Relaxed surfaces of Rb3CsV4F12 (P63/mmc)

Miller indices refer to the conventional cell with roughly a = 6.0 Å, c = 19.9 Å. A slab's termination, or an adsorbate's site, needn't be the most stable one. Unless it was free, the lattice is the bulk crystal's, which may come from another functional.

A (10-11) slab (6 Cs, 72 F, 18 Rb and 24 V atoms), relaxed in r2SCAN+U with the first 59 atoms held:
120
Lattice="6.0019 0 0 3.0009 20.3097 0 0 0 32.517" pbc="T T F"
V 3.001 11.562 12.666
F 4.492 15.599 12.845
F 7.512 15.599 12.845
V 6.002 6.588 13.141
F 6.002 0.05 13.215
Rb 3.001 0.239 13.253
V 3.001 14.247 13.377
F 4.361 12.703 13.78
F 7.643 12.703 13.78
F 3.001 9.989 14.03
Rb 6.002 10.172 14.09
F 1.5 7.494 14.278
F 4.501 7.494 14.278
Rb 3.001 17.649 14.278
F 6.002 17.649 14.278
Rb 3.001 4.817 14.465
F 6.002 4.999 14.525
F 1.36 2.285 14.775
F 4.642 2.285 14.775
V 6.002 0.742 15.178
Rb 6.002 14.75 15.302
F 3.001 14.938 15.341
V 3.001 8.401 15.414
F 4.492 19.699 15.711
F 7.512 19.699 15.711
V 6.002 3.427 15.889
V 6.002 18.334 16.251
Cs 3.001 12.018 16.371
F 6.002 11.976 16.528
F 1.491 9.32 16.559
F 4.511 9.32 16.559
F 3.001 6.829 16.79
Rb 6.002 6.829 16.79
F 4.501 16.984 16.79
F 7.502 16.984 16.79
F 1.491 4.339 17.021
F 4.511 4.339 17.021
F 6.002 1.683 17.051
Cs 3.001 1.641 17.209
V 3.001 15.634 17.329
V 6.002 10.231 17.691
F 4.511 14.269 17.869
F 7.493 14.269 17.869
V 3.001 5.257 18.166
F 6.002 19.03 18.239
Rb 3.001 19.218 18.278
V 6.002 12.917 18.402
F 4.642 11.373 18.805
F 7.361 11.373 18.805
F 6.002 8.659 19.055
Rb 3.001 8.842 19.115
F 1.5 6.164 19.302
F 4.501 6.164 19.302
F 3.001 16.319 19.302
Rb 6.002 16.319 19.302
Rb 6.002 3.487 19.49
F 3.001 3.669 19.55
F 1.641 0.955 19.8
F 4.361 0.955 19.8
F 3 1.192 8.279
Rb 6.002 1.526 8.4
F 6.008 8.774 8.84
F 3.001 18.928 9.321
Rb 6.002 18.962 9.331
Rb 6.002 6.024 9.363
F 3.002 6.393 9.645
F 1.621 3.611 9.688
F 4.381 3.611 9.688
V 3.001 2.077 10.104
Rb 3.001 16.331 10.401
F 6.002 16.253 10.365
V 6.002 9.686 10.479
F 1.514 0.714 10.71
F 4.488 0.714 10.71
V 3.001 4.759 10.808
Cs 6.002 13.442 11.236
V 3.001 19.676 11.236
F 3.001 13.333 11.494
F 4.571 10.673 11.584
F 7.433 10.673 11.585
Rb 3 8.08 11.783
F 6.001 8.21 11.814
F 4.501 18.317 11.793
F 7.503 18.317 11.793
F 3.001 3.016 11.994
F 1.498 5.676 11.999
F 4.504 5.676 11.999
Cs 6.002 2.984 12.165
V 6.002 16.966 12.306
V 6.002 19.697 20.231
F 6.002 13.624 20.348
V 6.002 7.103 20.421
Rb 3.001 13.391 20.351
F 4.446 18.379 20.741
F 7.558 18.379 20.741
V 3.001 2.098 20.928
V 3.001 16.928 21.21
F 1.502 8.023 21.548
F 4.501 8.025 21.545
F 3.001 10.734 21.55
Cs 6.002 10.706 21.471
F 5.998 5.468 21.732
Rb 3 5.601 21.803
F 4.498 15.644 21.772
F 7.506 15.644 21.772
F 1.422 2.988 22.01
F 4.581 2.989 22.009
F 3.002 0.361 22.077
Cs 6.002 0.253 22.315
V 6.002 14.294 22.275
V 3.002 8.942 22.728
F 4.488 13.025 22.895
F 7.515 13.025 22.895
V 6.003 4.021 23.093
V 3.001 11.653 23.373
F 1.678 10.127 23.826
F 4.325 10.129 23.825
F 3.006 7.331 23.908
Rb 6.004 7.778 24.287
F 6.021 5.008 24.688

A (11-26) slab (10 Cs, 120 F, 30 Rb and 40 V atoms), relaxed in r2SCAN+U:
200
Lattice="10.3956 0 0 0 26.6397 0 0 0 27.4384" pbc="T T F"
F 0.625 0.311 8.175
F 4.547 13.694 8.192
Rb 0.17 7.286 8.341
F 5.299 7.342 8.305
V 5.543 11.903 8.436
V 10.066 25.15 8.437
F 6.137 10.013 8.57
F 9.503 23.203 8.576
F 7.089 3.491 8.842
F 1.09 9.837 8.754
F 4.015 23.431 8.783
Rb 3.375 16.841 8.949
F 8.523 16.894 8.906
Rb 1.791 3.392 8.952
V 6.931 8.092 9.075
Cs 1.675 12.871 9.12
Cs 3.559 26.241 9.071
F 7.917 6.258 9.247
V 8.486 21.467 9.209
F 2.435 6.079 9.321
F 6.893 13.078 9.26
F 8.706 26.303 9.269
F 2.431 19.412 9.451
F 7.808 19.612 9.475
V 8.596 4.339 9.706
F 8.755 8.912 9.726
F 6.852 22.387 9.653
V 6.957 17.707 9.759
F 4.173 2.401 9.89
F 9.592 2.505 9.942
Rb 3.498 8.85 9.861
F 1.03 15.685 9.919
F 5.96 15.881 9.916
Rb 1.897 22.244 9.934
Rb 5.138 5.128 10.058
F 4.483 11.948 10.122
F 0.722 25.218 10.119
V 10.36 0.606 10.163
V 5.229 13.976 10.17
F 10.378 5.222 10.403
F 9.686 11.821 10.442
Rb 0.024 18.289 10.362
F 5.902 25.165 10.447
V 0.063 9.853 10.514
F 5.167 18.517 10.452
V 5.091 23.199 10.468
Rb 6.814 1.444 10.738
Rb 8.755 14.762 10.727
F 9.684 21.234 10.766
F 0.878 7.955 10.924
F 4.3 21.308 10.942
F 1.708 1.379 10.964
F 6.187 7.94 10.969
F 3.487 14.717 10.986
V 1.725 6.049 11.237
V 3.441 19.399 11.224
F 2.547 4.163 11.54
F 1.621 10.901 11.464
Cs 7.014 10.877 11.484
F 3.556 24.228 11.491
Cs 8.574 24.222 11.525
F 7.925 4.3 11.622
F 2.625 17.495 11.598
F 7.704 17.544 11.641
V 3.455 2.301 11.801
V 1.757 15.607 11.828
F 3.517 6.895 11.989
F 4.308 0.417 12.08
F 9.569 0.436 12.069
F 0.903 13.727 12.082
F 6.04 13.804 12.079
F 1.692 20.239 12.069
Rb 8.712 7.105 12.194
Rb 6.783 20.407 12.195
V 0.024 11.891 12.388
F 5.97 23.259 12.426
V 5.17 25.204 12.386
F 9.627 9.953 12.461
F 5.211 3.193 12.577
F 10.385 16.489 12.622
Rb 0.006 3.171 12.678
F 4.448 9.727 12.688
Rb 5.181 16.492 12.688
F 0.714 23.057 12.702
V 5.228 7.779 12.807
V 10.369 21.104 12.789
Rb 3.484 12.61 13.116
F 8.678 12.77 13.144
F 9.502 19.249 13.097
F 4.353 19.254 13.143
Rb 1.75 25.935 13.102
F 0.87 5.917 13.155
F 6.081 5.926 13.154
F 6.92 26.067 13.152
V 6.936 4.04 13.445
V 8.657 17.353 13.471
F 2.601 2.171 13.703
F 7.798 2.159 13.67
Cs 1.756 8.825 13.719
F 6.799 8.825 13.719
F 2.601 15.478 13.735
Cs 3.456 22.144 13.72
F 8.786 22.144 13.72
F 7.797 15.49 13.769
V 8.657 0.296 13.968
V 6.936 13.609 13.994
F 8.678 4.879 14.294
Rb 3.484 5.039 14.322
F 0.87 11.732 14.283
F 6.08 11.722 14.285
F 6.919 18.221 14.287
Rb 1.749 18.352 14.336
F 4.353 25.035 14.295
F 9.503 25.039 14.342
V 5.228 9.87 14.631
F 0.714 21.231 14.738
V 10.369 23.184 14.651
Rb 5.181 1.157 14.751
F 10.385 1.16 14.817
F 4.448 7.922 14.75
Rb 0.006 14.478 14.761
F 5.21 14.455 14.861
V 0.024 5.758 15.05
F 9.627 7.696 14.977
F 5.97 21.029 15.012
V 5.17 19.084 15.053
Rb 8.712 10.544 15.245
Rb 6.783 23.881 15.244
F 6.04 3.845 15.359
F 0.903 3.922 15.356
F 3.517 10.754 15.449
F 4.308 17.232 15.359
F 9.569 17.213 15.37
F 1.692 24.049 15.37
V 1.757 2.042 15.61
V 3.455 15.348 15.638
F 7.704 0.105 15.798
F 2.624 0.153 15.841
F 7.925 13.348 15.816
F 2.546 13.486 15.899
F 3.556 20.061 15.948
Cs 8.574 20.065 15.915
F 1.621 6.748 15.974
Cs 7.014 6.772 15.954
V 1.725 11.6 16.202
V 3.442 24.889 16.215
F 3.487 2.932 16.453
F 0.877 9.694 16.514
F 6.187 9.709 16.469
F 1.708 16.27 16.475
F 4.3 22.98 16.497
Rb 8.755 2.888 16.712
Rb 6.813 16.205 16.7
F 9.686 23.056 16.674
V 0.063 7.796 16.924
F 9.686 5.829 16.997
F 10.377 12.427 17.036
F 5.901 19.123 16.992
V 5.091 21.089 16.97
F 5.167 25.772 16.986
Rb 0.024 26 17.077
V 5.229 3.673 17.269
F 4.484 5.701 17.316
V 10.359 17.043 17.276
F 0.721 19.071 17.321
Rb 5.137 12.521 17.38
F 5.961 1.768 17.522
F 1.031 1.965 17.519
F 9.592 15.144 17.496
F 4.172 15.249 17.549
Rb 1.898 22.045 17.507
Rb 3.498 8.799 17.577
F 8.754 8.737 17.712
V 8.595 13.31 17.732
V 6.957 26.582 17.68
F 6.852 21.903 17.784
F 7.808 24.676 17.965
F 2.432 24.876 17.988
F 2.435 11.57 18.117
F 6.893 4.571 18.178
F 7.916 11.391 18.191
F 8.705 17.985 18.17
V 8.486 22.822 18.23
Cs 1.675 4.779 18.318
V 6.93 9.558 18.363
Cs 3.558 18.047 18.368
Rb 3.376 0.809 18.49
F 8.523 0.755 18.533
Rb 1.791 14.257 18.487
F 7.089 14.158 18.596
F 1.09 7.812 18.684
F 4.016 20.857 18.655
F 6.137 7.636 18.868
F 9.503 21.085 18.863
V 5.544 5.746 19.003
V 10.065 19.138 19.002
F 5.298 10.307 19.133
Rb 0.17 10.364 19.097
F 4.547 3.955 19.246
F 0.624 17.338 19.264

A (10-10) slab (4 Cs, 48 F, 12 Rb and 16 V atoms), relaxed in r2SCAN+U with the first 40 atoms held:
80
Lattice="6.0019 0 0 0 19.6334 0 0 0 29.2931" pbc="T T F"
F 1.5 0 12.521
F 4.501 0 12.521
F 1.5 9.817 12.521
F 4.501 9.817 12.521
F 0 2.349 13.399
Rb 3.001 2.54 13.388
Rb 3.001 7.276 13.388
F 0 7.468 13.399
V 3.001 10.984 13.388
Cs 3.001 14.725 13.388
V 3.001 18.466 13.388
F 0 14.725 13.55
F 1.36 4.908 14.335
F 4.642 4.908 14.335
F 1.491 12.165 14.26
F 4.511 12.165 14.26
F 1.491 17.285 14.26
F 4.511 17.285 14.26
Rb 0 0 15.12
F 3.001 0 15.12
V 0 3.519 15.12
V 0 6.297 15.12
Rb 0 9.817 15.12
F 3.001 9.817 15.12
V 0 13.336 15.12
V 0 16.114 15.12
F 1.36 14.725 15.905
F 4.642 14.725 15.905
F 1.491 2.349 15.981
F 4.511 2.349 15.981
F 1.491 7.468 15.981
F 4.511 7.468 15.981
F 0 4.908 16.69
F 0 12.165 16.842
F 0 17.285 16.842
V 3.001 1.167 16.853
Cs 3.001 4.908 16.853
V 3.001 8.649 16.853
Rb 3.001 12.357 16.853
Rb 3.001 17.093 16.853
F 3.001 2.201 8.323
F 3.001 7.615 8.323
Rb 0 2.553 8.37
Rb 0 7.264 8.37
F 1.617 4.908 9.069
F 4.385 4.908 9.069
V 3.001 3.523 9.862
V 3.001 6.294 9.862
Rb 3.001 0 10.004
F 0 9.839 9.988
Rb 3.001 9.816 10.004
F 0 19.611 9.988
F 1.516 2.359 10.801
F 4.486 2.359 10.801
F 1.516 7.458 10.801
F 4.486 7.458 10.801
F 3.001 4.908 11.448
Cs 0 4.908 11.647
V 0 1.183 11.653
V 0 8.634 11.653
Rb 0 12.088 11.722
F 3.001 12.169 11.701
F 3.001 17.281 11.701
Rb 0 17.362 11.722
F 1.509 0.035 17.71
F 4.493 0.035 17.71
F 1.509 9.782 17.709
F 4.493 9.782 17.709
V 0 10.989 18.507
V 0 18.461 18.507
Cs 0 14.725 18.692
F 3.001 14.724 18.667
F 1.518 12.098 19.394
F 4.483 12.098 19.394
F 1.519 17.351 19.393
F 4.483 17.351 19.393
V 3.001 13.322 20.188
V 3.001 16.127 20.188
F 1.725 14.725 20.977
F 4.276 14.725 20.977

A (11-26) slab (10 Cs, 120 F, 30 Rb and 40 V atoms), relaxed in r2SCAN+U with the first 72 atoms held:
200
Lattice="10.3956 0 0 0 26.6397 0 0 0 27.3346" pbc="T T F"
V 8.663 8.403 11.824
V 6.93 21.723 11.824
F 8.674 13.022 11.989
F 6.919 26.342 11.989
F 4.337 6.525 12.125
F 9.535 6.512 12.139
Rb 3.465 13.164 12.119
F 0.861 19.845 12.125
F 6.058 19.831 12.139
Rb 1.733 26.484 12.119
V 0 4.641 12.446
V 5.198 17.961 12.446
F 0.785 2.699 12.51
F 4.413 16.018 12.51
F 0 9.263 12.613
Rb 5.198 9.263 12.613
Rb 0 22.583 12.613
F 5.198 22.583 12.613
F 5.983 2.508 12.717
F 9.611 15.828 12.717
V 5.198 0.565 12.78
V 0 13.885 12.78
Rb 6.93 5.363 13.108
F 0.861 12.015 13.088
F 6.058 12.002 13.102
Rb 8.663 18.682 13.108
F 4.337 25.335 13.088
F 9.535 25.321 13.102
F 1.721 5.504 13.238
F 3.476 18.824 13.238
V 1.733 10.123 13.402
V 3.465 23.443 13.402
F 3.628 1.589 13.719
Cs 8.663 1.589 13.719
F 2.599 8.249 13.719
F 7.797 8.249 13.719
F 1.57 14.909 13.719
Cs 6.93 14.909 13.719
F 2.599 21.569 13.719
F 7.797 21.569 13.719
V 3.465 6.375 14.036
V 1.733 19.694 14.036
F 3.476 10.994 14.201
F 1.721 24.314 14.201
F 9.535 4.496 14.336
Rb 8.663 11.135 14.33
F 6.058 17.816 14.336
Rb 6.93 24.455 14.33
F 4.337 4.483 14.351
F 0.861 17.803 14.351
F 5.983 0.67 14.721
V 5.198 2.613 14.658
F 9.611 13.99 14.721
V 0 15.933 14.658
Rb 0 7.235 14.825
F 5.198 7.235 14.825
F 0 20.555 14.825
Rb 5.198 20.555 14.825
F 0.785 0.48 14.929
F 4.413 13.8 14.929
V 5.198 11.857 14.992
V 0 25.177 14.992
Rb 1.733 3.334 15.32
F 0.861 9.973 15.314
F 6.058 9.987 15.299
Rb 3.465 16.654 15.32
F 4.337 23.293 15.314
F 9.535 23.306 15.299
F 6.919 3.476 15.449
F 8.674 16.796 15.449
V 6.93 8.095 15.614
V 8.663 21.415 15.614
F 5.851 6.488 8.237
F 9.743 19.808 8.237
F 5.113 0.118 8.278
Rb 10.24 0.07 8.326
F 0.085 13.438 8.278
Rb 5.353 13.39 8.326
V 4.866 4.679 8.451
V 0.332 17.999 8.451
F 4.278 2.789 8.562
F 0.919 16.109 8.562
F 9.346 2.627 8.775
F 1.868 9.573 8.818
F 6.247 15.947 8.775
F 3.33 22.893 8.818
Rb 6.995 9.45 8.942
Rb 8.598 22.77 8.942
V 3.486 0.868 9.054
V 1.712 14.187 9.054
Cs 8.754 5.628 9.166
F 2.697 12.35 9.216
Cs 6.84 18.948 9.166
F 2.501 25.67 9.216
F 3.501 5.822 9.29
F 7.629 12.174 9.289
F 1.697 19.142 9.29
F 7.964 25.494 9.289
F 1.668 1.684 9.734
V 3.384 10.425 9.665
F 3.53 15.004 9.734
V 1.814 23.745 9.665
Rb 6.926 1.618 9.841
Rb 8.667 14.938 9.841
F 9.375 8.457 9.905
F 4.383 8.606 9.943
F 6.219 21.777 9.905
F 0.815 21.925 9.943
Rb 10.319 11.212 10.037
Rb 5.275 24.531 10.037
F 5.929 4.705 10.137
F 9.664 18.024 10.137
V 5.154 6.718 10.214
V 0.044 20.038 10.214
F 5.171 11.311 10.355
F 0.027 24.63 10.355
V 10.363 2.621 10.544
F 0.741 4.587 10.498
V 5.23 15.941 10.544
F 4.457 17.907 10.498
Rb 1.619 7.531 10.769
Rb 3.579 20.851 10.769
F 4.245 0.74 10.942
F 9.544 0.721 10.903
F 6.05 14.041 10.903
F 0.952 14.059 10.942
F 6.911 7.472 10.998
F 8.683 20.792 10.998
V 6.912 12.141 11.204
V 8.681 25.461 11.204
Cs 3.391 3.641 11.514
F 8.803 3.671 11.486
F 7.758 10.262 11.516
Cs 1.807 16.961 11.514
F 6.79 16.991 11.486
F 7.835 23.582 11.516
F 2.698 10.361 11.57
F 2.5 23.681 11.57
F 2.538 6.175 15.872
F 7.821 6.227 15.882
Cs 1.806 12.825 15.875
F 6.809 12.82 15.916
F 2.66 19.495 15.872
F 7.773 19.547 15.882
Cs 3.391 26.145 15.875
F 8.785 26.14 15.916
V 8.668 4.334 16.26
V 6.925 17.654 16.26
F 9.543 2.429 16.499
F 8.685 9.01 16.456
F 6.05 15.749 16.499
F 6.908 22.329 16.456
F 4.482 2.492 16.671
Rb 3.562 8.984 16.704
F 0.716 15.812 16.671
Rb 1.635 22.304 16.704
V 10.33 0.532 16.916
F 4.456 11.887 16.929
V 5.263 13.852 16.916
F 0.742 25.206 16.929
F 10.39 5.236 17.037
F 5.203 18.556 17.037
Rb 5.241 5.428 17.124
Rb 10.352 18.748 17.124
V 0.036 9.788 17.238
V 5.162 23.108 17.238
F 9.673 11.82 17.27
F 5.921 25.139 17.27
Rb 7.139 1.486 17.518
F 0.793 7.893 17.539
F 6.207 8.017 17.522
Rb 8.455 14.806 17.518
F 4.405 21.213 17.539
F 9.386 21.336 17.522
F 1.698 1.355 17.719
V 1.779 6.049 17.745
F 3.499 14.675 17.719
V 3.419 19.368 17.745
F 2.644 4.137 18.048
F 7.664 4.321 18.042
F 2.554 17.457 18.048
F 7.929 17.641 18.042
F 1.683 10.743 18.134
F 3.514 24.063 18.134
V 3.313 2.266 18.258
Cs 6.824 10.807 18.309
V 1.885 15.585 18.258
Cs 8.77 24.127 18.309
Rb 8.578 6.908 18.508
Rb 7.016 20.228 18.508
F 9.279 0.292 18.614
F 3.346 6.872 18.578
F 6.314 13.612 18.614
F 1.852 20.192 18.578
F 4.33 0.523 18.859
F 0.868 13.843 18.859
V 0.317 11.891 18.963
V 4.881 25.211 18.963
F 9.759 10.097 19.219
F 5.834 23.417 19.219

A (11-25) slab (10 Cs, 120 F, 30 Rb and 40 V atoms), relaxed in r2SCAN+U with the first 76 atoms held:
200
Lattice="10.3956 0 0 5.1978 24.7105 0 0 0 29.27" pbc="T T F"
F 6.058 6.938 12.477
F 11.256 6.926 12.492
F 6.919 19.288 12.485
V 10.396 24.247 12.498
Rb 12.128 19.44 12.601
V 6.93 14.672 12.734
F 11.181 22.318 12.735
F 6.768 9.877 12.847
Cs 12.128 9.877 12.847
V 6.93 5.083 12.959
F 5.983 22.147 12.959
Rb 1.733 0.315 13.092
F 6.919 0.467 13.209
F 6.058 12.816 13.217
F 11.256 12.828 13.201
V 5.198 20.218 13.196
F 2.599 3.244 13.443
F 7.797 3.244 13.443
F 5.198 15.599 13.443
Rb 10.396 15.599 13.443
F 8.674 6.021 13.677
V 5.198 10.981 13.69
F 4.337 18.382 13.669
F 9.535 18.371 13.685
Rb 3.465 6.174 13.793
V 8.663 1.406 13.926
F 4.413 9.052 13.927
Cs 8.663 21.321 14.039
F 14.023 21.321 14.039
F 9.611 8.881 14.151
V 13.861 16.527 14.152
Rb 8.663 11.759 14.285
V 10.396 6.951 14.388
F 3.476 11.911 14.401
F 9.535 24.272 14.393
F 14.733 24.26 14.409
Rb 5.198 2.333 14.635
F 10.396 2.333 14.635
F 7.797 14.688 14.635
F 12.994 14.688 14.635
F 6.058 5.104 14.877
F 11.256 5.116 14.861
F 12.117 17.465 14.869
V 5.198 22.425 14.882
Rb 6.93 17.618 14.985
V 12.128 12.85 15.118
F 5.983 20.496 15.119
Cs 6.93 8.055 15.231
F 11.965 8.055 15.231
V 1.733 3.26 15.344
F 11.181 20.325 15.343
Rb 12.128 23.203 15.477
F 6.058 11.006 15.586
F 11.256 10.994 15.601
V 10.396 18.396 15.58
F 6.919 23.355 15.593
F 2.599 1.422 15.827
F 7.797 1.422 15.827
Rb 5.198 13.777 15.827
F 10.396 13.777 15.827
F 3.476 4.199 16.061
V 10.396 9.159 16.075
F 4.337 16.548 16.069
F 9.535 16.56 16.053
Rb 8.663 4.351 16.178
F 9.611 7.23 16.311
V 8.663 24.294 16.311
F 8.826 19.499 16.423
Cs 13.861 19.499 16.423
F 4.413 7.058 16.535
V 8.663 14.705 16.536
Rb 3.465 9.937 16.669
V 5.198 5.129 16.772
F 8.674 10.089 16.785
F 9.535 22.438 16.793
F 14.733 22.45 16.778
F 0.769 0.988 8.178
V 5.089 23.812 8.391
Rb 1.76 3.714 8.511
F 7.143 4.154 8.563
F 11.059 16.613 8.707
Rb 10.13 19.18 8.715
F 8.102 6.828 8.866
F 14.744 21.926 8.944
Cs 3.601 0.168 9.038
F 9.373 21.911 9.032
F 8.824 0.236 9.278
V 8.746 5.038 9.262
F 9.722 12.426 9.335
F 4.178 3.081 9.608
V 13.754 20.271 9.581
F 9.655 3.175 9.677
F 10.639 5.852 9.726
Rb 5.522 6.03 9.721
V 10.685 10.642 9.687
Rb 8.703 15.471 9.665
F 13.688 15.667 9.768
F 7.823 18.272 9.913
F 12.937 18.446 9.921
F 11.287 8.747 9.987
F 12.015 21.066 9.962
V 10.396 1.3 10.099
F 6.107 8.782 10.205
F 5.984 24.047 10.246
Cs 6.783 11.693 10.296
V 12.09 16.529 10.345
Rb 7.035 21.294 10.348
Rb 6.871 2.223 10.483
F 12.059 11.828 10.454
F 11.137 24.008 10.571
V 1.718 6.921 10.651
F 1.735 2.197 10.836
F 6.206 14.561 10.826
V 10.356 22.064 10.787
F 11.208 14.725 10.896
F 2.62 5.087 10.973
Rb 5.262 17.17 10.971
F 7.953 5.02 11.152
F 10.462 17.479 11.168
F 4.471 20.11 11.207
F 3.456 7.795 11.274
Rb 8.536 7.99 11.348
V 10.425 12.849 11.28
F 9.551 20.21 11.317
F 9.637 10.831 11.379
V 3.477 3.205 11.514
F 8.803 23.181 11.646
Cs 13.805 23.205 11.651
F 4.416 10.761 11.779
Rb 3.53 13.682 11.785
V 8.662 18.35 11.79
F 9.558 1.347 12.017
F 4.32 1.354 12.021
V 5.176 8.798 11.971
F 8.676 13.679 11.992
F 5.21 4.163 12.214
F 12.954 16.592 12.232
Rb 10.415 4.1 12.279
F 7.82 16.509 12.269
Rb 10.34 0.511 16.961
F 13.069 12.844 16.954
F 7.756 12.878 16.959
F 5.17 0.533 17.053
F 0.846 3.264 17.304
F 6.062 3.33 17.288
F 6.927 15.716 17.266
V 10.402 20.595 17.309
V 6.915 11.049 17.503
Rb 12.047 15.669 17.532
F 11.156 18.631 17.5
Cs 1.747 6.228 17.598
V 6.925 1.46 17.725
F 6.729 6.234 17.714
Rb 6.97 21.328 17.721
F 5.972 18.544 17.872
F 12.144 21.588 17.917
F 11.293 9.088 17.957
V 5.181 16.533 17.995
F 6.09 9.134 18.06
F 5.194 11.989 18.162
F 7.738 24.246 18.186
F 13.03 24.35 18.156
V 5.125 7.4 18.405
F 4.428 14.685 18.441
F 9.374 14.83 18.448
F 8.638 2.489 18.472
Rb 3.564 2.408 18.64
Rb 10.384 12.161 18.553
F 4.435 5.425 18.707
V 13.861 22.484 18.726
V 3.431 12.877 18.837
F 13.936 17.537 18.82
Cs 8.804 17.676 18.972
F 9.337 20.719 19.041
F 9.65 5.313 19.08
V 10.381 3.307 19.205
F 3.506 8.267 19.19
Rb 8.729 8.716 19.234
F 2.632 11.019 19.282
F 7.788 11.241 19.315
F 4.465 20.645 19.259
F 5.203 23.498 19.386
Rb 6.989 13.846 19.53
Rb 10.505 23.307 19.505
F 6.159 1.595 19.623
F 12.306 13.834 19.614
V 4.91 18.744 19.564
F 0.645 1.424 19.69
V 12.158 9.259 19.811
F 5.878 16.958 19.938
F 1.663 4.227 20.042
V 6.906 24.463 19.975
Cs 6.857 4.323 20.075
F 11.325 7.369 20.505
F 12.992 22.788 20.519
F 10.578 10.104 20.584
V 10.734 5.517 20.749
F 3.359 0.182 20.832
Rb 8.478 0.583 20.767
F 9.693 3.76 21.142
